Relaxed structures: Pna21 CdP2(100) on F-43m AlSb(110)

6 cells of CdP2(100) on 6 of AlSb(110), with [010] along [1-1-1]; the film is strained by −1.2% and −2.6% in the plane and +1.7% along its normal. The learned potential PET-MAD placed the film on the substrate, for up to three pairs of terminations. DFT then relaxed up to 6 Å on each side of the interface, with the rest of the substrate held and the rest of the film rigid, and the same atoms of each slab alone.

The interface (66 Al, 48 Cd, 96 P and 66 Sb atoms), relaxed in r2SCAN+rVV10:
276
Lattice="8.7189 6.1652 0 -8.7189 12.3304 0 0 0 56" pbc="T T F"
Sb 2.175 1.735 6.907
Sb -2.184 7.9 6.907
Sb 2.175 7.9 6.907
Sb 6.535 7.9 6.907
Sb -2.184 14.065 6.907
Sb 2.175 14.065 6.907
Al -0.007 0.486 7.717
Al -4.366 6.652 7.717
Al -0.007 6.652 7.717
Al 4.353 6.652 7.717
Al -4.366 12.817 7.717
Al -0.007 12.817 7.717
Al 2.182 3.056 9.235
Al -2.177 9.221 9.235
Al 2.182 9.221 9.235
Al 6.542 9.221 9.235
Al -2.177 15.386 9.235
Al 2.182 15.386 9.235
Sb 0.002 4.606 9.373
Sb 4.361 4.606 9.373
Sb -4.357 10.772 9.373
Sb 0.002 10.772 9.373
Sb 4.361 10.772 9.373
Sb 0.002 16.937 9.373
Al -0.001 0.02 11.533
Sb 2.181 1.571 11.487
Al -4.36 6.186 11.533
Al -0.001 6.186 11.533
Al 4.359 6.186 11.533
Sb -2.178 7.736 11.487
Sb 2.181 7.736 11.487
Sb 6.541 7.736 11.487
Al -4.36 12.351 11.533
Al -0.001 12.351 11.533
Sb -2.178 13.901 11.487
Sb 2.181 13.901 11.487
Al -2.18 3.083 13.69
Al 2.18 3.083 13.69
Sb 0 4.624 13.69
Sb 4.359 4.624 13.69
Al -6.539 9.248 13.69
Al -2.18 9.248 13.69
Al 2.18 9.248 13.69
Sb -4.359 10.789 13.69
Sb 0 10.789 13.69
Sb 4.359 10.789 13.69
Al -2.18 15.413 13.69
Sb 0 16.954 13.69
Al 0 0 15.87
Sb 2.18 1.541 15.87
Al -4.359 6.165 15.87
Al 0 6.165 15.87
Al 4.359 6.165 15.87
Sb -2.18 7.707 15.87
Sb 2.18 7.707 15.87
Sb 6.539 7.706 15.87
Al -4.359 12.33 15.87
Al 0 12.33 15.87
Sb -2.18 13.872 15.87
Sb 2.18 13.872 15.87
Al -2.18 3.083 18.049
Al 2.18 3.083 18.049
Sb 0 4.624 18.049
Sb 4.359 4.624 18.049
Al -6.539 9.248 18.049
Al -2.18 9.248 18.049
Al 2.18 9.248 18.049
Sb -4.359 10.789 18.049
Sb 0 10.789 18.049
Sb 4.359 10.789 18.049
Al -2.18 15.413 18.049
Sb 0 16.954 18.049
Al 0 0 20.229
Sb 2.18 1.541 20.229
Al -4.359 6.165 20.229
Al 0 6.165 20.229
Al 4.359 6.165 20.229
Sb -2.18 7.707 20.229
Sb 2.18 7.707 20.229
Sb 6.539 7.706 20.229
Al -4.359 12.33 20.229
Al 0 12.33 20.229
Sb -2.18 13.872 20.229
Sb 2.18 13.872 20.229
Al -2.18 3.083 22.409
Al 2.18 3.083 22.409
Sb 0 4.624 22.409
Sb 4.359 4.624 22.409
Al -6.539 9.248 22.409
Al -2.18 9.248 22.409
Al 2.18 9.248 22.409
Sb -4.359 10.789 22.409
Sb 0 10.789 22.409
Sb 4.359 10.789 22.409
Al -2.18 15.413 22.409
Sb 0 16.954 22.409
Al 4.368 6.218 24.527
Sb -2.241 7.667 24.549
Sb -6.537 13.846 24.525
Al -0.046 6.173 24.599
Al 8.695 6.16 24.628
Sb 2.15 7.691 24.645
Sb 6.542 7.723 24.558
Al 4.292 12.282 24.6
Al -4.32 12.354 24.573
Sb -2.114 13.861 24.598
Sb 2.146 13.87 24.57
Al 0.03 12.243 24.667
Al 2.204 3.242 26.522
Sb 4.47 4.627 26.653
Al -2.194 9.185 26.719
Al 6.45 9.258 26.713
Sb -4.391 10.715 26.696
Al 2.041 15.482 26.688
Sb -0.06 4.606 26.791
Sb 4.25 10.755 26.786
Al -2.1 15.366 26.807
Sb 0.01 10.639 26.881
Sb -0.035 17.11 26.933
Al 2.171 9.064 26.97
Al -4.237 12.687 28.412
Al 4.633 6.36 28.624
Sb 2.378 1.874 28.71
Sb -2.448 7.681 28.846
Sb 1.979 14.055 28.839
Al 4.016 12.343 28.949
Al -0.053 12.36 28.917
Al 0.197 0.405 29.027
Al -0.562 5.88 29.117
Sb 6.645 8.073 29.125
Sb -2.112 13.985 29.096
Sb 2.114 7.176 29.202
Cd 3.355 10.88 30.927
Cd 1.927 3.223 31.129
Cd 0.435 14.825 31.169
Cd 6.047 6.385 31.338
Cd -1.234 7.992 31.319
Cd -4.05 11.537 31.271
P 0.9 0.71 31.444
P -1.328 5.226 31.387
P 2.718 8.373 31.437
P -4.546 9.005 31.427
P -0.096 12.187 31.384
P -3.179 16.222 31.367
P -3.253 5.098 32.43
P -1.923 12.167 32.546
P 0.901 8.162 32.606
P -5.976 12.621 32.615
P 3.829 4.036 32.658
P 0.184 4.318 32.661
P 4.284 7.54 32.736
P -6.295 9.118 32.7
P 1.561 11.586 32.679
P -1.46 15.716 32.679
P 8.011 6.962 32.843
P -3.014 8.645 32.963
P -2.06 13.968 33.813
P -0.636 2.725 33.881
P 3.647 5.842 33.912
P -3.468 6.742 33.868
P 0.894 9.925 33.878
P -6.417 10.932 33.892
Cd 1.138 6.132 34.214
Cd 5.563 9.366 34.181
Cd -4.621 14.333 34.195
Cd -1.598 10.329 34.308
Cd 2.712 13.277 34.262
Cd -0.201 17.287 34.318
Cd 0.486 2.539 36.144
Cd 4.845 5.621 36.144
Cd -2.421 6.649 36.144
Cd 1.939 9.732 36.144
Cd -5.327 10.759 36.144
Cd -0.968 13.842 36.144
P 3.014 2.175 36.514
P 7.374 5.258 36.514
P 0.108 6.285 36.514
P 4.467 9.368 36.514
P -2.798 10.395 36.514
P 1.561 13.478 36.514
P 3.696 3.867 37.657
P 8.055 6.95 37.657
P 0.79 7.977 37.657
P 5.149 11.06 37.657
P -2.117 12.088 37.657
P 2.243 15.17 37.657
P 0.228 4.5 37.775
P 4.587 7.582 37.775
P -2.679 8.61 37.775
P 1.681 11.692 37.775
P -5.585 12.72 37.775
P -1.225 15.802 37.775
P 2.044 4.566 38.92
P 6.403 7.649 38.92
P -0.862 8.676 38.92
P 3.497 11.759 38.92
P -3.768 12.786 38.92
P 0.591 15.869 38.92
Cd -1.81 3.98 39.286
Cd 2.55 7.062 39.286
Cd -4.716 8.09 39.286
Cd -0.357 11.172 39.286
Cd -7.622 12.2 39.286
Cd -3.263 15.283 39.286
Cd 1.826 3.471 41.192
Cd 6.185 6.553 41.192
Cd -1.081 7.581 41.192
Cd 3.279 10.664 41.192
Cd -3.987 11.691 41.192
Cd 0.372 14.774 41.192
P 1.322 0.973 41.556
P 5.681 4.055 41.556
P -1.585 5.083 41.556
P 2.775 8.165 41.556
P -4.491 9.193 41.556
P -0.131 12.276 41.556
P -0.495 0.907 42.698
P 3.864 3.99 42.698
P -3.401 5.017 42.698
P 0.958 8.1 42.698
P -6.307 9.127 42.698
P -1.948 12.21 42.698
P 0.063 4.381 42.822
P 4.423 7.463 42.822
P -2.843 8.491 42.822
P 1.517 11.573 42.822
P -5.749 12.601 42.822
P -1.39 15.684 42.822
P -0.624 2.69 43.962
P 3.735 5.772 43.962
P -3.531 6.8 43.962
P 0.829 9.882 43.962
P -6.437 10.91 43.962
P -2.078 13.992 43.962
Cd 1.208 6.142 44.328
Cd 5.568 9.225 44.328
Cd -1.698 10.252 44.328
Cd 2.661 13.335 44.328
Cd -4.604 14.362 44.328
Cd -0.245 17.445 44.328
Cd 0.502 2.545 46.207
Cd 4.862 5.627 46.207
Cd -2.404 6.655 46.207
Cd 1.955 9.738 46.207
Cd -5.31 10.765 46.207
Cd -0.951 13.848 46.207
P 3.006 2.17 46.58
P 7.366 5.253 46.58
P 0.1 6.28 46.58
P 4.459 9.363 46.58
P -2.806 10.391 46.58
P 1.553 13.473 46.58
P 3.615 3.917 47.692
P 7.975 6.999 47.692
P 0.709 8.027 47.692
P 5.068 11.109 47.692
P -2.197 12.137 47.692
P 2.162 15.219 47.692
P 0.315 4.51 47.858
P 4.675 7.592 47.858
P -2.591 8.62 47.858
P 1.769 11.702 47.858
P -5.497 12.73 47.858
P -1.138 15.812 47.858
Cd -1.802 3.752 48.917
Cd 2.558 6.835 48.917
Cd -4.708 7.862 48.917
Cd -0.349 10.945 48.917
Cd -7.614 11.973 48.917
Cd -3.255 15.055 48.917
P 2.032 4.361 49.169
P 6.392 7.443 49.169
P -0.874 8.471 49.169
P 3.485 11.553 49.169
P -3.78 12.581 49.169
P 0.579 15.664 49.169

The strained slab of Pna21 CdP2(100) alone (48 Cd and 96 P atoms), relaxed in r2SCAN+rVV10:
144
Lattice="8.7189 6.1652 0 -8.7189 12.3304 0 0 0 32" pbc="T T F"
P -1.723 4.7 7.067
P 2.636 7.783 7.067
P -4.629 8.81 7.067
P -0.27 11.893 7.067
P -7.536 12.92 7.067
P -3.176 16.003 7.067
Cd 1.702 3.061 7.324
Cd 6.061 6.144 7.324
Cd -1.204 7.171 7.324
Cd 3.155 10.254 7.324
Cd -4.111 11.281 7.324
Cd 0.249 14.364 7.324
P 3.822 3.819 8.375
P 8.181 6.901 8.375
P 0.916 7.929 8.375
P 5.275 11.011 8.375
P -1.991 12.039 8.375
P 2.369 15.122 8.375
P -0.144 4.255 8.545
P 4.216 7.338 8.545
P -3.05 8.365 8.545
P 1.309 11.448 8.545
P -5.956 12.476 8.545
P -1.597 15.558 8.545
P -0.749 2.506 9.656
P 3.61 5.588 9.656
P -3.655 6.616 9.656
P 0.704 9.698 9.656
P -6.561 10.726 9.656
P -2.202 13.809 9.656
Cd 1.108 5.965 10.029
Cd 5.467 9.047 10.029
Cd -1.798 10.075 10.029
Cd 2.561 13.157 10.029
Cd -4.705 14.185 10.029
Cd -0.345 17.267 10.029
Cd 0.361 2.364 11.907
Cd 4.721 5.447 11.907
Cd -2.545 6.474 11.907
Cd 1.815 9.557 11.907
Cd -5.451 10.585 11.907
Cd -1.092 13.667 11.907
P -0.016 6.11 12.278
P 4.343 9.193 12.278
P -2.922 10.22 12.278
P 1.437 13.303 12.278
P -5.829 14.331 12.278
P -1.469 17.413 12.278
P 3.572 3.693 13.42
P 7.931 6.775 13.42
P 0.665 7.803 13.42
P 5.025 10.885 13.42
P -2.241 11.913 13.42
P 2.119 14.995 13.42
P 0.103 4.325 13.538
P 4.463 7.407 13.538
P -2.803 8.435 13.538
P 1.557 11.518 13.538
P -5.709 12.545 13.538
P -1.35 15.628 13.538
P 1.92 4.391 14.683
P 6.279 7.474 14.683
P -0.986 8.502 14.683
P 3.373 11.584 14.683
P -3.893 12.612 14.683
P 0.467 15.694 14.683
Cd -1.934 3.805 15.049
Cd 2.425 6.888 15.049
Cd -4.84 7.915 15.049
Cd -0.481 10.998 15.049
Cd -7.747 12.025 15.049
Cd -3.387 15.108 15.049
Cd 1.701 3.296 16.955
Cd 6.061 6.379 16.955
Cd -1.205 7.406 16.955
Cd 3.155 10.489 16.955
Cd -4.111 11.517 16.955
Cd 0.248 14.599 16.955
P -1.709 4.908 17.319
P 2.651 7.991 17.319
P -4.615 9.018 17.319
P -0.256 12.101 17.319
P -7.521 13.129 17.319
P -3.162 16.211 17.319
P 3.74 3.815 18.461
P 8.1 6.898 18.461
P 0.834 7.925 18.461
P 5.193 11.008 18.461
P -2.072 12.035 18.461
P 2.287 15.118 18.461
P -0.061 4.206 18.585
P 4.299 7.289 18.585
P -2.967 8.316 18.585
P 1.392 11.399 18.585
P -5.873 12.426 18.585
P -1.514 15.509 18.585
P -0.749 2.515 19.725
P 3.611 5.598 19.725
P -3.655 6.625 19.725
P 0.704 9.708 19.725
P -6.561 10.735 19.725
P -2.202 13.818 19.725
Cd 1.084 5.967 20.091
Cd 5.443 9.05 20.091
Cd -1.822 10.077 20.091
Cd 2.537 13.16 20.091
Cd -4.729 14.188 20.091
Cd -0.369 17.27 20.091
Cd 0.378 2.37 21.971
Cd 4.737 5.453 21.971
Cd -2.528 6.48 21.971
Cd 1.831 9.563 21.971
Cd -5.435 10.591 21.971
Cd -1.075 13.673 21.971
P -0.024 6.106 22.343
P 4.335 9.188 22.343
P -2.931 10.216 22.343
P 1.429 13.299 22.343
P -5.837 14.326 22.343
P -1.477 17.409 22.343
P 3.491 3.742 23.455
P 7.85 6.825 23.455
P 0.585 7.852 23.455
P 4.944 10.935 23.455
P -2.322 11.962 23.455
P 2.038 15.045 23.455
P 0.191 4.335 23.621
P 4.551 7.418 23.621
P -2.715 8.445 23.621
P 1.644 11.528 23.621
P -5.622 12.555 23.621
P -1.262 15.638 23.621
Cd -1.926 3.578 24.68
Cd 2.433 6.66 24.68
Cd -4.832 7.688 24.68
Cd -0.473 10.77 24.68
Cd -7.739 11.798 24.68
Cd -3.379 14.88 24.68
P 1.908 4.186 24.933
P 6.267 7.269 24.933
P -0.998 8.296 24.933
P 3.361 11.379 24.933
P -3.905 12.406 24.933
P 0.455 15.489 24.933
